Relaxed crystal structures

LaCuSn (P63/mmc), relaxed in LDA:
{"group": "P6_3/mmc", "cell": {"a": 4.484, "c": 8.056}, "sites": [["La", "2a", 0, 0, 0], ["Cu", "2c", "1/3", "2/3", 0.25], ["Sn", "2d", "1/3", "2/3", 0.75]]}

La2Cu3Zn2 (Cmcm), relaxed in r2SCAN:
{"group": "Cmcm", "cell": {"a": 4.213, "b": 18.248, "c": 7.214}, "sites": [["La", "4c", 0, 0.0652, 0.25], ["La", "4c", 0, 0.8482, 0.25], ["Cu", "4c", 0, 0.2292, 0.25], ["Cu", "8f", 0, 0.4419, 0.0755], ["Zn", "8f", 0, 0.3071, 0.5637]]}

La3Cu4 (Cmcm), relaxed in r2SCAN:
{"group": "Cmcm", "cell": {"a": 4.471, "b": 10.416, "c": 13.198}, "sites": [["La", "4c", 0, 0.0185, 0.25], ["La", "8f", 0, 0.2659, 0.5996], ["Cu", "4a", 0, 0, 0], ["Cu", "4c", 0, 0.3207, 0.25], ["Cu", "8f", 0, 0.4448, 0.0838]]}

La3Cu4 (Immm), relaxed in r2SCAN:
{"group": "Immm", "cell": {"a": 3.869, "b": 19.524, "c": 4.307}, "sites": [["La", "2c", 0.5, 0.5, 0], ["La", "4g", 0, 0.1831, 0], ["Cu", "4g", 0, 0.3688, 0], ["Cu", "4h", 0, 0.4365, 0.5]]}

La4PtCu3 (Pmm2), relaxed in r2SCAN:
{"group": "Pmm2", "cell": {"a": 4.012, "b": 4.599, "c": 10.94}, "sites": [["La", "1a", 0, 0, 0], ["La", "1b", 0, 0.5, 0.2771], ["La", "1c", 0.5, 0, 0.5048], ["La", "1d", 0.5, 0.5, 0.7761], ["Pt", "1a", 0, 0, 0.7177], ["Cu", "1b", 0, 0.5, 0.5682], ["Cu", "1c", 0.5, 0, 0.2015], ["Cu", "1d", 0.5, 0.5, 0.0732]]}

La4PtCu3 (Pm), relaxed in r2SCAN:
{"group": "Pm", "cell": {"a": 7.565, "b": 4.608, "c": 5.734, "beta": 88.45}, "sites": [["La", "1a", 0.177, 0, 0.135], ["La", "1a", 0.6821, 0, 0.4041], ["La", "1b", 0.8187, 0.5, 0.8924], ["La", "1b", 0.3104, 0.5, 0.6302], ["Pt", "1a", 0.0372, 0, 0.6425], ["Cu", "1a", 0.5336, 0, 0.9132], ["Cu", "1b", 0.9598, 0.5, 0.3894], ["Cu", "1b", 0.4621, 0.5, 0.1208]]}
